Relaxed structures: amorphous SiO2/HfO2 with an oxide layer of 50% B and 50% Be

Each slab has the added oxide between SiO2 below and HfO2 above. Learned potentials melted, quenched and relaxed it. DFT then relaxed only its middle, for up to 12 steps.

A slab (B4Be4Hf24O106Si24), relaxed in r2SCAN:
162
Lattice="10.5 0 0 0 10.5 0 0 0 28" pbc="T T F"
O 7.792 6.409 5.253
O 9.318 0.576 5.367
O 4.4 3.028 5.444
O 6.5 4.325 5.406
O 5.131 6.697 5.361
O 0.735 9.336 5.391
O 9.634 3.344 5.537
O 1.735 3.892 5.629
O 7.236 1.981 5.692
O 10.344 5.91 5.744
O 2.828 7.731 5.65
Si 6.416 5.857 5.828
Si 8.843 1.992 6.027
Si 5.953 2.95 6.008
O 9.013 8.357 6.007
Si 0.259 4.372 6.148
Si 9.833 9.723 6.103
Si 9.035 6.769 6.209
Si 2.049 9.017 6.248
Si 3.193 3.701 6.357
O 2.794 10.474 6.356
Si 3.943 6.858 6.464
O 3.531 5.275 6.838
O 3.059 2.506 7.479
O 6.294 5.914 7.457
O 9.304 1.963 7.596
O 5.747 2.725 7.597
Si 2.815 0.906 7.708
O 4.352 7.884 7.7
O 1.593 8.544 7.731
O 9.842 10.011 7.703
O 0.318 4.396 7.775
O 8.743 6.346 7.782
Si 10.226 0.905 8.43
O 1.346 0.961 8.399
O 3.918 0.04 8.594
Si 7.461 5.685 8.559
O 7.516 4.09 8.876
Si 4.224 8.966 8.93
Si 6.472 2.817 9.03
Si 0.775 4.954 9.214
O 1.056 6.545 9.243
Si 1.465 8.102 9.281
O 6.913 1.275 9.419
O 5.691 9.185 9.579
O 2.147 4.276 9.802
O 2.981 8.4 9.859
O 9.889 0.859 10.001
O 7.267 6.447 9.96
O 0.307 8.865 10.129
O 5.411 3.302 10.151
Si 6.697 10.313 10.178
O 10.085 4.551 10.267
O 8.118 9.537 10.255
Si 9.653 9.883 10.673
Si 2.39 4.189 11.411
O 6.086 0.182 11.645
Si 7.354 6.318 11.587
Si 5.381 3.856 11.666
O 2.169 2.647 11.843
Si 10.135 4.981 11.843
O 3.911 4.542 11.879
O 6.566 4.908 11.97
O 8.959 6.095 12
O 1.272 5.228 12.066
O 6.604 7.517 12.305
O 9.714 10.019 12.263
O 2.707 0.417 12.537
B 1.944 1.497 12.546
O 5.625 2.581 12.646
O 9.87 3.802 12.941
Si 6.03 1.068 12.982
O 4.071 8.55 13.345
Be 3.738 10.132 13.276
O 0.783 1.555 13.373
Be 5.639 7.837 13.462
Hf 9.342 0.439 13.943
O 7.375 0.801 13.856
O 4.903 0.438 14.019
Si 0.175 2.97 14.081
O 5.204 6.246 14.219
B 3.129 8.114 14.251
B 6.408 5.479 14.477
O 2.924 6.779 14.541
O 7.534 6.151 14.638
O 1.39 3.75 14.811
O 6.252 4.165 14.773
O 6.351 8.575 14.81
B 3.991 5.985 14.854
O 9.607 2.169 14.98
O 2.476 9.079 14.983
Be 7.338 7.498 15.285
O 9.386 9.562 15.277
O 3.902 5.018 15.816
Hf 5.899 10.278 15.806
O 6.337 1.674 16.372
Hf 5.829 3.622 16.551
Hf 2.24 3.917 16.595
O 3.874 2.716 16.822
O 7.845 7.513 16.765
O 4.019 7.71 16.827
Hf 2.513 9.013 16.987
O 0.571 8.153 17.058
O 4.33 10.309 17.078
O 0.385 3.253 17.227
Hf 9.127 9.106 17.152
O 7.804 3.462 17.262
O 7.283 10.117 17.328
Be 9.323 3.833 17.753
O 2.01 0.302 17.892
O 5.827 5.281 17.868
O 2.147 5.483 17.862
O 9.544 0.383 18.004
Hf 7.616 1.562 18.113
O 9.43 5.384 18.155
Hf 3.906 1.381 18.317
Hf 4.194 6.564 18.319
Hf 0.544 1.645 18.42
Hf 7.533 6.409 18.373
Hf 0.544 6.655 18.405
O 5.758 2.264 18.824
O 2.364 2.641 18.887
O 5.863 7.609 18.912
O 9.246 7.845 18.897
O 2.397 7.855 18.867
O 9.271 2.681 18.962
O 0.564 1.369 20.51
O 4.061 1.37 20.51
O 7.562 1.371 20.511
O 0.564 6.621 20.502
O 4.065 6.622 20.502
O 7.566 6.622 20.503
O 0.565 3.896 20.7
O 4.061 3.896 20.697
O 7.563 3.898 20.699
O 0.564 9.148 20.699
O 4.069 9.149 20.698
O 7.567 9.15 20.696
Hf 2.312 2.779 20.992
Hf 5.812 2.782 20.989
Hf 9.312 2.781 20.991
Hf 2.316 8.033 20.982
Hf 5.817 8.033 20.983
Hf 9.315 8.033 20.985
Hf 0.565 0.116 22.093
Hf 4.067 0.117 22.092
Hf 7.566 0.117 22.093
Hf 0.565 5.369 22.087
Hf 4.063 5.369 22.085
Hf 7.564 5.37 22.087
O 2.312 1.409 22.468
O 5.809 1.414 22.465
O 9.316 1.412 22.465
O 2.315 4.219 22.516
O 5.812 4.224 22.511
O 9.313 4.221 22.514
O 2.313 6.662 22.454
O 5.814 6.664 22.457
O 9.317 6.662 22.459
O 2.317 9.467 22.512
O 5.819 9.47 22.514
O 9.312 9.468 22.517

A slab (B4Be4Hf24O106Si24), relaxed in r2SCAN:
162
Lattice="10.5 0 0 0 10.5 0 0 0 28" pbc="T T F"
O 3.676 7.601 5.166
O 3.082 10.198 5.3
O 5.307 5.463 5.381
O 2.122 2.226 5.462
O 2.661 4.949 5.456
O 0.123 4.007 5.658
O 5.762 9.239 5.673
Si 3.829 6.07 5.763
Si 4.127 9.036 5.845
O 0.396 0.261 5.891
O 7.866 4.524 5.915
O 7.292 7.121 5.906
Si 1.979 0.696 6.038
O 8.884 2.026 6.016
Si 1.704 3.715 6.019
O 8.358 9.813 5.97
Si 9.169 3.607 6.34
Si 6.698 5.622 6.262
Si 7.172 8.71 6.339
Si 9.377 0.523 6.468
O 3.804 6.419 7.346
O 4.008 9.13 7.461
O 2.336 0.606 7.633
O 1.901 3.538 7.622
O 6.119 5.39 7.814
O 9.402 3.874 7.925
O 7.287 8.563 7.972
O 9.405 0.626 8.095
O 8.967 6.445 8.209
Si 4.685 5.792 8.537
Si 3.455 10.267 8.457
Si 9.754 5.168 8.83
O 0.86 5.498 8.882
Si 8.414 7.812 8.883
O 4.608 0.813 8.98
Si 2.032 4.347 9.066
O 3.606 4.756 9.187
O 9.547 8.892 9.397
Si 9.681 0.033 9.555
O 5.076 6.887 9.664
O 2.826 9.349 9.657
O 0.562 0.624 10.171
O 9.108 4.789 10.24
O 7.658 7.281 10.211
O 8.475 0.636 10.444
Si 4.663 1.34 10.515
O 1.651 3.657 10.509
O 4.947 2.912 10.725
Si 6.286 6.621 10.714
O 6.287 5.002 10.867
O 3.204 1.019 11.066
O 1.732 7.308 11.076
Si 2.558 8.682 11.123
O 5.966 0.701 11.245
Si 1.643 0.709 11.418
Si 7.489 1.096 11.598
O 7.542 2.901 11.575
Si 5.93 3.694 11.733
Si 8.767 4.163 11.663
Be 0.559 7.115 11.894
O 3.923 8.581 11.955
O 1.61 9.708 11.996
Si 1.207 3.475 12.112
O 10.082 3.545 12.249
O 6.059 7.23 12.155
O 1.352 1.896 12.441
O 8.164 5.306 12.6
O 9.883 6.927 12.676
O 7.872 0.507 12.982
Si 4.747 7.663 12.994
B 8.715 6.449 13.146
O 1.867 4.46 13.186
O 5.613 3.62 13.266
O 3.915 6.402 13.513
O 8.051 7.011 14.208
O 5.438 8.485 14.208
O 9.728 0.97 14.503
Si 8.17 0.586 14.625
Be 7.028 8.265 14.639
Hf 2.877 5.263 14.811
O 1.509 0.745 14.977
O 7.768 4.304 15
B 0.339 1.491 15.087
O 7.038 1.63 15.099
O 7.847 9.543 15.061
Hf 6.104 3.331 15.309
O 4.011 3.82 15.473
O 3.329 9.805 15.478
O 0.339 2.703 15.685
B 2.149 10.374 15.787
Hf 7.838 5.914 16.02
O 3.299 6.915 16.058
O 6.654 7.68 16.121
Hf 4.627 8.498 16.193
O 1.808 5.119 16.583
Be 3.831 2.953 16.794
O 6.135 5.1 16.799
O 8.733 0.479 16.906
O 9.602 5.654 16.918
O 5.223 2.339 17.101
O 5.788 9.933 17.12
O 1.617 10.123 17.06
Hf 7.793 9.18 17.216
Hf 0.457 3.786 17.348
O 9.678 8.502 17.445
O 2.543 2.599 17.496
O 8.912 3.284 17.759
Be 0.588 9.116 17.902
Hf 2.633 6.354 18.058
O 4.462 7.561 18.105
O 7.665 7.218 18.341
O 1.18 7.679 18.411
Hf 5.734 0.925 18.46
Hf 5.823 6.132 18.539
Hf 2.052 0.998 18.576
Hf 9.159 1.278 18.608
B 7.831 3.505 18.555
Hf 9.756 6.765 18.578
O 0.439 2.274 18.739
O 3.929 0.235 18.988
O 7.282 2.315 18.958
O 7.453 4.719 19.048
O 0.588 5.147 18.99
O 4.046 5.122 18.952
O 7.52 10.242 19.029
O 0.351 10.257 19.064
O 2.249 0.983 20.68
O 5.749 0.986 20.674
O 9.24 0.985 20.677
O 2.251 6.235 20.684
O 5.754 6.238 20.686
O 9.243 6.236 20.688
O 2.254 3.706 20.873
O 5.75 3.709 20.878
O 9.249 3.709 20.876
O 2.252 8.956 20.876
O 5.755 8.956 20.879
O 9.251 8.956 20.876
Hf 0.502 4.823 21.165
Hf 4.002 4.822 21.167
Hf 7.5 4.826 21.17
Hf 0.501 10.071 21.161
Hf 4.004 10.07 21.16
Hf 7.502 10.072 21.16
Hf 2.252 2.233 22.263
Hf 5.75 2.232 22.263
Hf 9.248 2.235 22.262
Hf 2.253 7.486 22.268
Hf 5.754 7.485 22.273
Hf 9.251 7.486 22.272
O 0.494 0.938 22.633
O 4.004 0.936 22.633
O 7.497 0.939 22.634
O 0.503 6.189 22.64
O 4.002 6.188 22.642
O 0.502 3.379 22.685
O 3.999 3.378 22.692
O 7.5 3.381 22.692
O 7.499 6.189 22.65
O 0.502 8.631 22.69
O 4.003 8.63 22.69
O 7.505 8.634 22.695

A slab (B4Be4Hf24O106Si24), relaxed in r2SCAN:
162
Lattice="10.5 0 0 0 10.5 0 0 0 28" pbc="T T F"
O 2.317 4.683 5.184
O 10.159 4.002 5.346
O 4.77 3.497 5.377
O 4.715 6.122 5.455
O 7.372 3.883 5.736
Si 3.841 4.795 5.776
O 1.594 2.268 5.958
Si 1.159 3.825 5.972
O 6.919 7.622 5.988
O 6.469 1.469 6.209
O 2.811 0.039 6.33
Si 6.066 3.047 6.26
Si 8.874 3.632 6.298
O 8.157 9.908 6.331
Si 5.41 7.195 6.464
O 4.389 8.449 6.532
O 8.982 2.022 6.591
O 9.612 7.793 6.745
Si 7.846 0.887 6.887
Si 8.081 8.376 6.872
Si 2.26 1.358 7.106
Si 3.17 9.232 7.223
O 3.602 4.779 7.375
O 1.856 8.238 7.39
O 1.033 4.197 7.559
O 8.996 4.578 7.62
O 5.712 3.369 7.832
O 3.384 2.216 7.919
Si 0.318 7.854 7.865
O 5.585 6.609 7.979
O 1.217 0.791 8.209
Si 4.162 3.597 8.318
O 7.567 8.204 8.431
O 7.768 0.681 8.472
Si 10.361 4.846 8.473
O 0.245 6.421 8.639
O 3.718 9.927 8.6
O 10.392 9.069 8.842
Si 6.395 7.406 9.143
Si 0.611 10.403 9.436
O 10.147 3.972 9.792
O 5.611 0.736 9.902
O 4.081 3.824 9.887
O 5.489 8.49 9.879
Si 4.673 9.884 9.922
Si 7.239 0.951 9.984
O 7.092 6.441 10.198
O 1.722 9.621 10.287
O 10.284 0.816 10.462
O 7.93 2.386 10.47
Si 9.091 3.453 10.881
O 7.584 10.405 11.183
Si 4.356 4.207 11.423
O 3.938 9.706 11.369
O 8.427 4.716 11.592
O 5.833 4.75 11.648
Si 7.127 5.653 11.587
O 3.336 5.416 11.733
Si 2.392 9.283 11.676
Be 10.1 1.217 11.881
O 2.126 7.685 12.037
O 10.14 2.938 12.113
O 0.786 5.126 12.137
O 4.268 2.939 12.41
Si 2.078 6.1 12.454
Si 7.848 10.177 12.762
O 1.827 10.261 12.821
B 0.233 4.091 12.88
O 7.231 6.561 12.896
O 9.216 0.583 13.018
O 8.319 8.649 12.973
B 7.739 7.596 13.601
O 6.539 10.398 13.735
Si 4.223 2.887 14.05
O 2.289 6.05 14.063
O 0.192 4.075 14.203
Be 9.566 1.325 14.382
O 2.712 3.243 14.415
O 4.323 1.281 14.461
O 8.36 2.153 14.766
O 5.252 3.845 14.819
O 4.077 9.405 14.8
Hf 2.091 10.407 14.778
Si 5.332 0.029 14.871
O 5.343 7.073 14.951
O 7.666 7.547 14.972
O 1.455 8.552 14.982
O 0.396 1.002 15.11
Hf 3.396 7.368 15.18
B 6.546 6.954 15.53
Hf 1.673 4.46 15.57
B 8.394 2.81 15.906
O 3.527 5.518 16.283
O 5.904 0.16 16.371
O 7.349 3.423 16.588
O 0.912 6.093 16.635
O 9.534 2.785 16.729
O 6.689 6.224 16.698
Hf 5.39 4.414 16.771
O 1.877 10.267 16.889
O 1.814 2.942 16.965
O 2.846 7.909 16.976
Hf 0.636 8.258 16.958
O 4.849 2.589 17.221
O 9.72 9.846 17.199
Hf 0.346 1.226 17.306
Be 5.447 1.142 17.608
O 9.65 7.196 17.89
Be 0.107 5.664 18.05
Hf 2.993 6.327 18.414
Hf 7.901 6.45 18.409
Hf 8.084 10.168 18.449
O 4.127 0.778 18.497
Hf 3.174 2.662 18.454
Hf 8.275 3.151 18.458
O 4.053 4.608 18.511
O 9.306 4.835 18.456
Hf 3.145 9.536 18.519
O 6.758 1.201 18.673
O 9.319 1.321 18.741
O 6.758 4.664 18.822
O 7.193 8.349 18.777
O 1.554 1.328 18.933
O 1.369 5.128 18.904
O 1.405 8.315 18.869
O 4.196 7.975 18.968
O 2.671 2.997 20.522
O 7.922 2.994 20.525
O 2.667 6.504 20.52
O 7.919 6.493 20.524
O 2.674 9.995 20.518
O 7.925 9.988 20.526
O 0.146 2.997 20.714
O 5.399 2.995 20.719
O 0.143 6.497 20.714
O 5.394 6.495 20.716
O 0.148 9.996 20.713
O 5.399 9.995 20.719
Hf 1.264 1.246 21.003
Hf 6.514 1.244 21.012
Hf 1.26 4.749 21.005
Hf 6.511 4.747 21.01
Hf 1.263 8.247 21.002
Hf 6.512 8.245 21.009
Hf 3.927 2.994 22.106
Hf 9.179 2.994 22.107
Hf 3.924 6.496 22.104
Hf 9.177 6.495 22.106
Hf 3.927 9.994 22.104
Hf 9.182 9.992 22.105
O 2.635 1.247 22.475
O 5.075 1.244 22.532
O 7.888 1.247 22.481
O 10.328 1.244 22.527
O 5.072 4.746 22.532
O 7.885 4.747 22.48
O 10.325 4.746 22.529
O 2.631 4.75 22.475
O 5.075 8.243 22.532
O 7.885 8.244 22.482
O 10.327 8.245 22.529
O 2.634 8.251 22.476

A slab (B4Be4Hf24O106Si24), relaxed in r2SCAN:
162
Lattice="10.5 0 0 0 10.5 0 0 0 28" pbc="T T F"
O 1.498 8.148 5.132
O 9.318 9.075 5.233
O 4.139 8.991 5.261
O 6.758 9.815 5.501
O 3.448 6.298 5.551
Si 2.994 7.885 5.735
Si 0.307 8.926 5.923
O 0.81 10.486 6.026
Si 5.265 9.789 6.187
Si 8.231 9.89 6.16
O 5.073 0.924 6.362
O 8.931 0.849 6.551
O 4.364 3.748 6.592
O 0.397 2.699 6.804
Si 3.603 5.219 6.812
Si 0.012 1.104 6.914
Si 4.455 2.186 7.199
O 2.082 4.79 7.243
O 2.825 8.132 7.342
O 10.45 8.149 7.341
O 2.952 1.601 7.397
O 5.263 8.869 7.565
O 8.076 9.159 7.593
Si 1.056 3.74 7.912
O 4.382 6.175 7.92
O 8.307 6.559 8.012
Si 4.171 7.804 8.201
Si 9.045 8.014 8.171
O 0.596 0.721 8.412
O 5.297 2.321 8.598
Si 2.056 1.378 8.73
O 6.665 4.502 8.713
O 10.365 4.466 8.719
O 1.903 2.962 9.145
Si 7.592 5.743 9.238
Si 5.612 3.58 9.541
O 2.855 0.418 9.709
O 9.29 8.297 9.75
O 3.934 8.386 9.688
O 4.192 4.358 9.791
O 6.521 6.634 10.124
Si 2.726 3.99 10.329
O 1.695 5.173 10.31
O 8.741 5.288 10.252
Si 10.412 5.036 10.379
Si 3.913 9.86 10.448
O 5.351 0.044 10.476
O 6.063 2.902 10.978
Be 6.425 0.814 11.091
O 0.026 6.554 11.291
Si 9.446 7.849 11.295
O 2.837 2.83 11.39
O 10.416 3.795 11.448
Si 6.677 6.627 11.761
O 7.642 0.784 11.911
O 3.324 9.645 11.905
O 8.078 7.375 12.006
O 6.609 5.086 12.258
O 10.103 8.849 12.357
Si 6.034 3.617 12.519
O 5.579 7.416 12.617
Be 0.804 7.011 12.685
O 2.128 7.58 12.899
Si 3.069 2.84 13.012
Si 0.007 3.439 13.03
O 4.508 3.643 13.071
Si 8.099 1.516 13.257
O 9.627 2.089 13.255
Si 2.821 8.95 13.268
O 3.331 1.353 13.501
O 7.017 2.756 13.457
O 1.578 3.322 13.485
Be 9.866 8.448 13.84
O 9.854 4.59 13.927
O 10.319 6.919 13.923
B 9.447 5.869 14.206
Si 5.125 7.441 14.191
O 2.004 10.028 14.204
O 4.053 8.622 14.28
O 7.954 0.532 14.54
B 2.568 0.764 14.528
O 4.599 5.977 14.578
O 8.242 6.112 14.693
O 9.259 9.08 15.121
O 6.31 7.925 15.208
B 8.358 10.098 15.42
O 3.129 4.375 15.543
B 4.226 5.133 15.606
Be 7.57 7.09 15.555
O 2.449 1.42 15.663
O 5.052 5.035 16.737
O 7.903 10.028 16.737
Hf 2.322 3.044 16.888
O 0.453 2.047 16.978
O 7.815 2.181 17.043
O 0.938 7.366 16.979
O 4.233 7.457 17.042
O 7.903 7.473 17.019
O 0.704 4.515 17.064
O 0.865 9.837 17.133
O 4.345 9.947 17.136
O 4.406 2.448 17.166
O 7.88 4.685 17.169
Hf 9.765 8.537 17.33
Hf 5.935 8.572 17.32
Hf 9.509 3.345 17.528
Hf 6.179 3.357 17.487
Hf 2.581 8.629 17.484
Hf 4.283 0.89 18.547
Hf 0.927 5.915 18.5
Hf 4.32 5.983 18.548
Hf 0.747 0.761 18.555
Hf 7.817 0.751 18.561
O 2.461 1.868 18.624
Hf 7.88 6.054 18.606
O 6.083 7.137 18.744
O 2.72 4.621 18.781
O 9.666 7.103 18.762
O 6.115 1.865 18.91
O 2.596 7.167 18.893
O 6.246 9.816 18.932
O 9.5 9.82 18.932
O 9.499 1.897 18.986
O 6.043 4.608 19.06
O 9.605 4.631 19.089
O 2.593 9.888 19.056
O 0.853 0.501 20.685
O 4.338 0.493 20.679
O 7.858 0.495 20.684
O 0.855 5.75 20.68
O 4.354 5.746 20.683
O 7.836 5.749 20.685
O 0.848 3.227 20.882
O 4.347 3.217 20.866
O 7.843 3.223 20.872
O 0.853 8.473 20.872
O 4.351 8.469 20.874
O 7.855 8.473 20.882
Hf 2.601 4.34 21.163
Hf 6.093 4.342 21.167
Hf 9.595 4.338 21.165
Hf 2.602 9.591 21.165
Hf 6.101 9.584 21.164
Hf 9.605 9.592 21.171
Hf 0.849 1.754 22.268
Hf 4.345 1.753 22.261
Hf 7.846 1.756 22.263
Hf 0.853 7.006 22.263
Hf 4.35 7.002 22.267
Hf 7.849 7.002 22.269
O 2.597 0.462 22.64
O 6.096 0.462 22.627
O 9.603 0.464 22.642
O 2.603 5.713 22.634
O 6.095 5.71 22.645
O 9.598 5.713 22.631
O 2.603 2.905 22.691
O 6.093 2.903 22.691
O 9.591 2.903 22.691
O 2.6 8.155 22.693
O 6.1 8.152 22.694
O 9.605 8.152 22.694

A slab (B4Be4Hf24O106Si24), relaxed in r2SCAN:
162
Lattice="10.5 0 0 0 10.5 0 0 0 28" pbc="T T F"
O 9.98 6.447 5.063
O 8.835 9.25 5.084
O 1.002 4.284 5.409
O 8.344 1.584 5.49
Si 9.176 7.733 5.702
O 3.7 4.014 5.827
O 8.813 4.104 5.805
O 4.013 0.08 5.865
O 2.123 1.965 5.93
Si 10.143 5.045 5.903
O 7.734 7.048 5.894
O 5.351 8.254 5.857
Si 8.335 0.041 6.013
O 6.27 3.27 6.075
Si 2.203 3.553 6.235
Si 7.845 2.907 6.326
O 1.362 9.98 6.289
O 5.545 5.747 6.445
O 6.756 10.362 6.352
Si 2.582 0.539 6.517
Si 5.262 9.753 6.481
Si 5.084 4.227 6.643
Si 6.294 7.138 6.575
O 10.095 8.07 6.998
O 9.394 0.018 7.268
Si 0.196 9.522 7.354
O 10.331 5.324 7.506
O 1.98 3.914 7.823
O 7.871 2.614 7.941
O 2.798 0.661 8.116
O 6.611 7.559 8.122
O 4.989 9.603 8.068
O 4.756 4.007 8.212
Si 0.583 4.335 8.552
O 10.26 2.956 8.725
O 0.914 9.46 8.802
Si 6.172 8.855 8.966
Si 8.829 2.498 9.238
O 7.578 9.567 9.293
Si 2.186 10.265 9.32
O 9.032 1.021 9.78
Si 4.468 4.044 9.851
O 0.688 5.127 9.939
O 3.086 9.076 9.942
O 3.245 5.099 10.211
O 3.972 2.546 10.344
O 5.579 8.626 10.434
O 1.938 0.842 10.477
Si 8.161 10.42 10.527
O 8.458 3.311 10.61
O 5.673 4.516 10.785
Si 1.869 5.353 11.011
Si 4.217 9.154 11.082
Si 3.212 1.467 11.275
O 6.893 0.504 11.372
O 9.226 9.795 11.562
O 4.149 0.177 11.681
O 1.714 6.828 11.69
O 0.123 2.506 12.088
Si 9.088 3.035 12.083
O 1.649 4.314 12.229
Be 5.892 5.068 12.16
O 4.001 8.035 12.218
B 1.382 2.982 12.298
O 2.45 2.139 12.542
O 6.659 6.303 12.658
O 8.969 4.454 12.85
O 8.906 7.869 12.785
B 9.202 9.203 12.786
Si 6.819 1.1 12.885
Si 2.623 7.442 12.866
O 8.277 1.919 12.971
O 5.598 2.173 13.048
Si 7.797 6.998 13.533
O 5.181 4.68 13.605
O 2.064 8.753 13.693
O 3.149 6.354 13.899
O 6.694 0.005 14.039
O 9.381 9.88 13.963
Si 5.133 3.186 14.244
B 8.997 4.73 14.186
Be 9.683 0.858 14.477
O 6.855 7.885 14.519
B 3.033 9.282 14.504
O 8.624 5.996 14.552
Hf 4.991 6.658 14.563
O 0.44 1.69 14.901
O 4.198 8.616 14.901
O 3.733 2.824 14.951
O 2.991 0.005 15.082
O 9.304 3.879 15.164
O 6.346 3.132 15.353
O 8.568 1.108 15.602
Hf 7.759 9.524 15.594
Hf 2.247 1.839 15.787
Be 7.154 1.839 15.974
O 4.516 6.184 16.372
O 8.921 8.115 16.389
Be 6.974 3.983 16.547
Hf 9.781 2.624 16.614
Hf 4.617 9.954 16.556
O 6.312 0.711 16.661
O 6.27 8.679 16.832
O 1.335 3.289 16.914
O 7.161 5.43 16.87
O 3.407 1.015 17.302
O 7.679 2.769 17.267
Hf 8.782 6.319 17.301
O 0.137 0.955 17.381
O 3.433 8.757 17.67
O 9.901 4.657 17.882
Hf 3.808 6.871 18.051
O 2.236 5.777 18.637
O 8.214 10.1 18.585
Hf 6.89 1.353 18.67
Hf 1.145 4.136 18.75
Hf 6.844 8.6 18.774
O 5.365 10.139 18.806
O 8.392 7.263 19.026
Hf 10.2 0.292 19.106
Hf 3.368 0.37 19.182
O 5.201 2.091 19.341
O 5.295 7.31 19.273
O 1.589 10.126 19.305
O 8.854 1.907 19.357
O 1.762 2.308 19.364
O 3.466 3.701 20.931
O 6.97 3.706 20.934
O 10.467 3.702 20.928
O 3.481 8.955 20.939
O 6.976 8.957 20.944
O 10.472 8.952 20.941
O 3.472 1.179 21.129
O 6.972 1.182 21.135
O 10.472 1.178 21.122
O 3.472 6.432 21.126
O 6.972 6.432 21.133
O 10.472 6.431 21.127
Hf 1.721 2.296 21.413
Hf 5.221 2.297 21.42
Hf 8.723 2.297 21.416
Hf 1.723 7.547 21.421
Hf 5.223 7.548 21.425
Hf 8.723 7.551 21.426
Hf 3.468 4.961 22.513
Hf 6.97 4.962 22.517
Hf 10.47 4.961 22.511
Hf 3.473 10.213 22.52
Hf 6.973 10.214 22.525
Hf 10.474 10.215 22.518
O 1.72 0.865 22.944
O 5.22 0.864 22.949
O 8.727 0.866 22.946
O 1.719 3.672 22.881
O 5.219 3.671 22.887
O 8.721 3.673 22.885
O 1.721 6.111 22.942
O 5.218 6.111 22.948
O 8.723 6.112 22.946
O 1.725 8.923 22.89
O 5.224 8.925 22.895
O 8.724 8.924 22.898

A slab (B4Be4Hf24O106Si24), relaxed in r2SCAN:
162
Lattice="10.5 0 0 0 10.5 0 0 0 28" pbc="T T F"
O 6.786 10.088 5.207
O 1.712 0.873 5.335
O 9.535 0.22 5.412
O 4.285 0.281 5.4
O 4.627 8.132 5.466
O 4.343 5.45 5.713
O 7.779 2.079 5.766
O 3.583 2.873 5.758
O 2.183 6.984 5.781
Si 5.308 9.598 5.817
Si 8.001 0.454 5.944
Si 3.167 1.306 5.967
Si 0.483 0.132 6.146
O 9.868 6.897 6.091
Si 3.774 6.914 6.178
O 8.024 4.979 6.358
O 0.832 9.074 6.42
Si 4.42 4.039 6.541
Si 0.841 7.464 6.569
Si 7.532 3.424 6.69
O 5.934 3.531 6.748
Si 8.569 6.41 6.98
O 7.524 7.674 7.222
O 5.565 9.463 7.414
O 7.997 10.326 7.474
O 0.487 0.898 7.593
O 3.092 1.121 7.573
O 3.866 6.94 7.822
O 8.294 2.97 8.041
Si 7.041 9.083 7.976
O 3.903 4.361 8.056
O 1.005 6.893 8.093
O 0.178 4.224 8.294
Si 1.804 0.98 8.538
O 9.058 6.115 8.491
Si 0.077 5.786 8.849
Si 9.754 3.035 8.869
Si 3.947 5.738 8.929
O 1.032 2.111 9.514
O 2.325 10.299 9.473
O 6.968 8.931 9.551
O 5.382 5.54 9.669
O 2.859 6.032 10.071
O 9.499 2.759 10.419
O 0.362 5.846 10.41
O 6.146 0.671 10.73
O 1.411 8.262 10.697
Si 7.082 9.82 10.911
Si 1.657 6.68 10.984
Si 1.955 9.754 10.961
O 5.422 3.212 11.126
Si 5.773 4.825 11.071
Si 0.303 1.972 11.219
O 8.586 10.19 11.152
O 0.662 0.284 11.303
O 7.315 5.139 11.402
Si 5.853 1.805 11.839
O 3.101 9.844 12.032
O 1.369 2.851 12.065
O 6.362 8.995 12.112
Be 9.742 10.384 12.072
O 4.879 5.571 12.195
O 9.156 7.406 12.178
O 9.736 1.603 12.535
O 1.76 6.477 12.533
O 7.159 2.134 12.716
O 4.778 1.18 12.963
Hf 8.18 5.865 12.982
Be 4.258 10.045 12.969
B 9.753 8.013 13.231
O 3.359 3.817 13.347
O 9.997 9.386 13.311
Si 8.582 2.452 13.383
O 8.793 4.026 13.541
Si 1.81 3.297 13.578
Si 4.372 5.113 13.643
Si 6.375 8.532 13.687
O 6.749 6.946 13.809
O 4.802 8.921 14.062
O 1.006 4.48 14.248
O 10.033 7.207 14.327
O 3.613 6.291 14.398
O 5.436 4.203 14.486
Hf 1.482 6.478 14.531
O 7.5 9.364 14.493
O 2.151 2.054 14.629
Hf 4.513 2.445 14.745
O 8.707 1.592 14.761
O 2.24 8.364 15.034
Be 3.809 7.861 15.06
Hf 9.174 10.256 15.083
O 5.994 1.59 15.599
Be 1.925 9.576 15.881
O 0.595 10.476 15.973
O 1.504 5.941 16.508
O 4.202 7.5 16.515
O 3.637 2.826 16.571
Hf 1.844 1.666 16.746
O 3.032 10.47 16.699
O 8.376 0.035 16.938
O 8.667 3.184 16.879
Hf 7.198 1.843 17.135
O 1.058 3.603 17.191
O 7.75 7.482 17.198
B 0.984 4.989 17.258
O 6.281 3.7 17.875
B 7.105 8.385 18.002
O 5.838 8.858 18.137
O 0.361 1.451 18.221
O 0.021 5.324 18.246
O 0 8.552 18.159
O 5.545 1.357 18.321
B 6.752 4.926 18.328
Hf 4.145 6.891 18.272
Hf 4.313 3.224 18.426
Hf 9.776 3.264 18.398
O 5.885 5.925 18.417
Hf 9.338 7.023 18.391
Hf 4.266 10.265 18.362
Hf 9.671 10.36 18.46
O 3.014 1.621 18.821
O 3.277 5.022 18.779
O 8.056 5.059 18.849
O 8.379 1.635 18.963
O 3.179 8.628 18.957
O 8.077 8.78 18.996
O 4.212 3.384 20.558
O 9.463 3.38 20.554
O 4.212 6.883 20.557
O 9.461 6.879 20.555
O 4.212 10.381 20.557
O 9.461 10.379 20.555
O 1.683 3.38 20.753
O 6.934 3.38 20.752
O 1.684 6.882 20.752
O 6.932 6.88 20.75
O 1.683 10.382 20.753
O 6.932 10.38 20.75
Hf 2.796 1.631 21.041
Hf 8.046 1.63 21.037
Hf 2.796 5.133 21.041
Hf 8.047 5.13 21.037
Hf 2.797 8.632 21.04
Hf 8.046 8.631 21.038
Hf 0.209 3.38 22.141
Hf 5.461 3.38 22.142
Hf 0.209 6.879 22.14
Hf 5.46 6.879 22.141
Hf 0.21 10.379 22.141
Hf 5.46 10.379 22.142
O 4.162 1.633 22.515
O 9.412 1.633 22.512
O 4.162 5.137 22.517
O 9.412 5.132 22.513
O 4.163 8.633 22.516
O 9.412 8.631 22.512
O 1.354 1.629 22.565
O 6.605 1.63 22.563
O 1.353 5.13 22.563
O 6.605 5.129 22.563
O 1.354 8.63 22.565
O 6.605 8.629 22.561
